Relaxed surfaces of TiW7 (P4/mmm)

Miller indices refer to the conventional cell with roughly a = 4.5 Å, c = 6.4 Å. A slab's termination, or an adsorbate's site, needn't be the most stable one. Unless it was free, the lattice is the bulk crystal's, which may come from another functional.

A (100) slab (3 Ti and 21 W atoms), relaxed in r2SCAN with the first 8 atoms held:
24
Lattice="4.4739 0 0 0 6.3259 0 0 0 25.9248" pbc="T T F"
Ti 0 0 11.844
W 2.237 1.586 11.844
W 0 3.163 11.844
W 2.237 4.74 11.844
W 2.237 0 14.081
W 0 1.586 14.081
W 2.237 3.163 14.081
W 0 4.74 14.081
Ti 0 0 7.327
W 2.237 1.616 7.438
W 2.237 4.71 7.438
W 0 3.163 7.475
W 2.237 0 9.587
W 0 1.58 9.596
W 2.237 3.163 9.606
W 0 4.746 9.596
Ti 0 0 16.321
W 2.237 1.588 16.333
W 0 3.163 16.329
W 2.237 4.738 16.333
W 2.237 0 18.464
W 0 1.592 18.517
W 2.237 3.163 18.496
W 0 4.733 18.517

A (112) slab (5 Ti and 35 W atoms), relaxed in r2SCAN:
40
Lattice="6.3271 0 0 0 8.947 0 0 0 23.6933" pbc="T T F"
Ti 0 4.47 7.323
W 1.584 2.204 7.42
W 4.743 2.204 7.42
W 1.603 6.74 7.432
W 4.724 6.74 7.432
W 0 8.944 7.439
W 3.164 0.02 7.474
W 3.164 4.452 7.467
W 1.579 0 9.61
W 4.748 0 9.61
W 0 2.247 9.6
Ti 3.164 2.232 9.625
W 1.579 4.47 9.598
W 4.748 4.47 9.598
W 0 6.695 9.599
W 3.164 6.709 9.609
W 0 4.472 11.847
W 3.164 4.472 11.847
W 1.581 6.703 11.841
W 4.746 6.703 11.841
Ti 0 8.945 11.847
W 3.164 8.945 11.847
W 1.581 2.241 11.852
W 4.746 2.241 11.852
W 0 2.248 14.095
W 3.164 2.234 14.085
W 1.579 4.474 14.095
W 4.748 4.474 14.095
W 0 6.697 14.093
Ti 3.164 6.711 14.069
W 1.579 8.944 14.084
W 4.748 8.944 14.084
W 3.164 4.491 16.226
W 3.164 8.924 16.22
W 0 -0.001 16.254
W 1.603 2.203 16.261
W 4.724 2.203 16.261
W 1.584 6.74 16.274
W 4.743 6.74 16.274
Ti 0 4.474 16.371

A (001) slab (2 Ti and 14 W atoms), relaxed in r2SCAN with the first 8 atoms held:
16
Lattice="4.4739 0 0 0 4.4739 0 0 0 25.8058" pbc="T T F"
W 0 0 10.533
W 2.237 2.237 10.533
W 2.237 0 12.11
W 0 2.237 12.11
Ti 0 0 13.696
W 2.237 2.237 13.696
W 2.237 0 15.282
W 0 2.237 15.282
Ti 0 0 7.335
W 2.237 2.237 7.571
W 2.237 0 8.916
W 0 2.237 8.916
W 0 0 16.878
W 2.237 2.237 16.9
W 2.237 0 18.305
W 0 2.237 18.305

A (101) slab (3 Ti and 21 W atoms), relaxed in r2SCAN with the first 8 atoms held:
24
Lattice="4.4739 0 0 0 7.7481 0 0 0 24.7875" pbc="T T F"
Ti 0 2.581 11.023
W 2.237 6.455 11.023
W 2.237 3.876 11.938
W 0 7.743 11.933
W 2.237 1.29 12.849
W 0 5.164 12.849
W 0 2.585 13.765
W 2.237 6.451 13.76
Ti 0 5.097 7.467
W 2.237 1.327 7.622
W 0 2.546 8.397
W 2.237 6.482 8.396
W 2.237 3.893 9.146
W 0 7.722 9.177
W 2.237 1.294 10.119
W 0 5.155 10.107
Ti 0 7.747 14.647
W 2.237 3.879 14.651
W 2.237 1.284 15.705
W 0 5.176 15.693
W 0 2.589 16.383
W 2.237 6.456 16.396
W 0 0.007 17.141
W 2.237 3.868 17.143

A (113) slab (12 Ti and 84 W atoms), relaxed in r2SCAN:
96
Lattice="6.3271 0 0 0 22.8113 0 0 0 25.2675" pbc="T T F"
Ti 0 0.041 7.479
W 3.164 0.24 7.583
W 1.57 2.228 7.898
W 4.758 2.228 7.898
W 1.554 13.718 7.972
W 4.773 13.718 7.972
W 0 15.779 8.334
W 3.164 15.758 8.286
W 0 4.403 8.35
W 3.164 4.379 8.402
W 1.589 6.552 8.737
W 4.738 6.552 8.737
W 1.573 17.926 8.707
W 4.754 17.926 8.707
Ti 0 8.755 9.049
Ti 3.164 20.14 8.99
W 3.164 8.701 9.203
W 0 20.108 9.165
W 1.625 10.939 9.556
W 4.702 10.939 9.556
W 1.576 22.372 9.554
W 4.751 22.372 9.554
W 0 1.756 10.038
W 0 13.125 9.964
W 3.164 13.144 9.984
W 3.164 1.776 10.068
W 1.585 15.364 10.448
W 4.742 15.364 10.448
W 1.577 3.964 10.475
W 4.75 3.964 10.475
Ti 3.164 6.15 10.916
W 0 6.178 10.894
Ti 0 17.555 10.894
W 3.164 17.563 10.859
W 1.581 8.338 11.32
W 4.746 8.338 11.32
W 1.583 19.75 11.285
W 4.744 19.75 11.285
W 0 10.51 11.699
W 3.164 10.52 11.719
W 0 21.935 11.772
W 3.164 21.926 11.752
W 1.581 1.309 12.208
W 4.746 1.309 12.208
W 1.581 12.707 12.167
W 4.746 12.707 12.167
W 0 14.903 12.603
Ti 3.164 14.905 12.617
Ti 0 3.518 12.651
W 3.164 3.52 12.664
W 1.583 5.716 13.1
W 4.745 5.716 13.1
W 1.582 17.114 13.06
W 4.745 17.114 13.06
W 0 7.903 13.549
W 0 19.308 13.516
W 3.164 19.299 13.496
W 3.164 7.913 13.568
W 1.583 10.085 13.948
W 4.744 10.085 13.948
W 1.58 21.484 13.982
W 4.747 21.484 13.982
W 0 0.859 14.408
Ti 3.164 0.868 14.374
W 3.164 12.245 14.374
Ti 0 12.273 14.351
W 1.579 3.059 14.82
W 4.748 3.059 14.82
W 1.586 14.459 14.793
W 4.741 14.459 14.793
W 0 16.646 15.199
W 3.164 16.667 15.229
W 0 5.279 15.283
W 3.164 5.298 15.303
W 1.538 7.483 15.712
W 4.789 7.483 15.712
W 1.588 18.862 15.713
W 4.739 18.862 15.713
W 0 9.722 16.064
W 3.164 21.125 16.102
Ti 3.164 9.668 16.219
Ti 0 21.094 16.278
W 1.575 11.871 16.53
W 4.752 11.871 16.53
W 1.591 0.497 16.561
W 4.736 0.497 16.561
W 3.164 2.644 16.934
W 0 14.044 16.865
W 3.164 14.02 16.917
W 0 2.665 16.982
W 1.61 4.705 17.296
W 4.717 4.705 17.296
W 1.594 16.195 17.369
W 4.733 16.195 17.369
W 0 18.183 17.685
Ti 3.164 18.381 17.789

A (111) slab (8 Ti and 56 W atoms), relaxed in r2SCAN:
64
Lattice="6.3271 0 0 0 14.1456 0 0 0 26.0578" pbc="T T F"
Ti 0 14.095 7.47
W 3.164 13.953 7.629
W 1.599 4.849 8.234
W 4.728 4.849 8.234
W 1.566 12.005 8.151
W 4.761 12.005 8.151
W 0 2.891 8.828
W 3.164 2.887 8.768
W 0 9.908 8.846
W 3.164 9.945 8.883
W 1.579 0.702 9.478
W 4.748 0.702 9.478
W 1.591 7.813 9.473
W 4.736 7.813 9.473
Ti 0 5.687 10.165
W 3.164 5.682 10.168
W 0 12.722 10.23
Ti 3.164 12.706 10.262
W 1.582 3.523 10.896
W 4.745 3.523 10.896
W 1.578 10.586 10.92
W 4.749 10.586 10.92
W 0 1.4 11.624
W 3.164 1.404 11.621
W 0 8.476 11.601
W 3.164 8.475 11.605
W 1.583 6.373 12.319
W 4.744 6.373 12.319
W 1.581 13.435 12.341
W 4.746 13.435 12.341
W 0 4.255 13.001
Ti 3.164 4.252 13.001
Ti 0 11.307 13.057
W 3.164 11.304 13.057
W 1.582 2.123 13.717
W 4.745 2.123 13.717
W 1.581 9.186 13.739
W 4.746 9.186 13.739
W 0 0.008 14.437
W 3.164 0.013 14.434
W 0 7.084 14.453
W 3.164 7.083 14.457
W 1.585 4.972 15.138
W 4.742 4.972 15.138
W 1.581 12.035 15.162
W 4.746 12.035 15.162
W 3.164 2.837 15.828
Ti 0 2.853 15.796
W 0 9.877 15.889
Ti 3.164 9.872 15.892
W 1.585 0.711 16.58
W 4.742 0.711 16.58
W 1.572 7.746 16.584
W 4.755 7.746 16.584
W 0 5.614 17.175
W 3.164 5.651 17.212
W 3.164 12.667 17.23
W 0 12.671 17.29
W 1.565 10.71 17.824
W 4.762 10.71 17.824
W 1.597 3.553 17.907
W 4.73 3.553 17.907
W 0 1.606 18.429
Ti 3.164 1.464 18.588

A (102) slab (4 Ti and 28 W atoms), relaxed in r2SCAN with the first 16 atoms held:
32
Lattice="4.4739 0 0 0 10.9581 0 0 0 23.7867" pbc="T T F"
W 0 2.741 9.96
W 0 5.478 9.956
W 0 8.215 9.953
Ti 0 10.957 9.956
W 2.237 3.651 11.248
W 2.237 6.388 11.244
W 2.237 9.13 11.248
W 2.237 0.914 11.251
W 0 1.825 12.539
W 0 4.561 12.535
Ti 0 7.304 12.539
W 0 10.046 12.543
W 2.237 2.735 13.827
W 2.237 5.477 13.83
W 2.237 8.219 13.834
W 2.237 10.956 13.83
Ti 0 3.485 7.407
W 0 6.327 7.546
W 0 0.788 7.56
W 0 9.022 7.569
W 2.237 1.806 8.685
W 2.237 4.556 8.658
W 2.237 7.275 8.664
W 2.237 10.005 8.653
W 0 0.914 15.139
W 0 9.158 15.11
Ti 0 3.682 15.153
W 0 6.426 15.152
W 2.237 1.952 16.229
W 2.237 4.718 16.243
W 2.237 7.421 16.247
W 2.237 10.147 16.245

A (312) slab (8 Ti and 56 W atoms), relaxed in r2SCAN:
64
Lattice="8.947 0 0 -0.0017 10.9581 0 0 0 23.7839" pbc="T T F"
Ti 4.474 7.162 7.407
W 8.943 4.511 7.538
W 0 7.184 7.529
W 8.893 9.923 7.526
W 4.532 9.984 7.543
W 0.006 1.718 7.553
W 4.476 1.734 7.567
W 4.472 4.423 7.551
W 6.721 2.714 8.642
W 2.225 2.754 8.649
W 2.224 8.215 8.645
W 6.72 8.202 8.629
Ti 2.237 10.956 8.618
W 2.249 5.472 8.676
W 6.697 5.472 8.672
W 6.711 10.935 8.661
W 0.01 0.919 9.943
Ti -0.001 3.676 9.949
W 0.004 6.416 9.95
W 4.471 6.416 9.949
W 4.471 9.14 9.934
W 4.469 0.934 9.959
W 4.474 3.671 9.967
W 0.001 9.145 9.956
W 2.234 1.835 11.234
W 6.715 1.831 11.243
W 2.239 4.58 11.241
W 6.705 4.568 11.225
W 2.239 7.322 11.227
Ti 6.705 7.316 11.236
W 2.234 10.06 11.23
W 6.712 10.053 11.225
W 8.945 2.726 12.543
W 4.469 5.475 12.541
Ti 4.477 10.948 12.548
W 4.479 2.739 12.559
W 0.003 5.471 12.55
W 0.001 8.205 12.554
W 4.471 8.212 12.559
W 8.943 10.942 12.557
W 2.234 0.891 13.834
W 6.713 0.891 13.835
Ti 2.238 3.63 13.835
W 6.71 3.636 13.817
W 2.228 6.388 13.84
W 6.715 6.372 13.825
W 2.234 9.12 13.828
W 6.711 9.125 13.85
W 4.487 1.835 15.112
W 8.935 1.835 15.108
W 0.012 4.552 15.135
W 4.463 4.593 15.142
W 4.472 7.33 15.123
W 0.011 10.05 15.139
Ti -0.002 7.308 15.165
W 4.462 10.063 15.155
W 2.241 2.796 16.246
W 6.712 2.883 16.233
W 2.231 5.588 16.231
W 6.708 5.572 16.217
W 6.65 8.281 16.241
W 2.237 0.123 16.255
W 2.289 8.342 16.258
Ti 6.711 0.145 16.377

A (201) slab (5 Ti and 35 W atoms), relaxed in r2SCAN with the first 14 atoms held:
40
Lattice="4.4739 0 0 0 13.4195 0 0 0 25.2849" pbc="T T F"
W 2.237 5.218 11.059
Ti 0 11.928 11.059
W 2.237 0.004 11.588
W 0 6.713 11.588
W 0 1.49 12.114
W 2.237 8.2 12.114
W 2.237 2.977 12.639
W 0 9.687 12.639
Ti 0 4.472 13.168
W 2.237 11.182 13.168
W 2.237 5.968 13.697
W 0 12.677 13.697
W 2.237 0.745 14.223
W 0 7.454 14.223
W 2.237 1.598 7.603
W 0 3.026 8.055
W 2.237 9.784 8.129
W 2.237 4.473 8.514
W 0 11.199 8.542
Ti 0 6.004 8.908
W 2.237 12.691 9.01
W 0 0.736 9.397
W 2.237 7.484 9.531
W 2.237 2.246 10.017
W 0 8.939 9.989
W 0 3.727 10.538
W 2.237 10.441 10.536
W 0 2.244 14.748
W 2.237 8.925 14.758
Ti 0 10.42 15.244
W 2.237 3.736 15.335
W 0 5.237 15.772
W 2.237 11.898 15.896
W 2.237 6.676 16.278
W 0 13.415 16.263
W 2.237 1.417 16.708
W 0 8.152 16.772
W 2.237 9.613 17.236
Ti 0 2.939 17.255
W 0 11.06 17.637
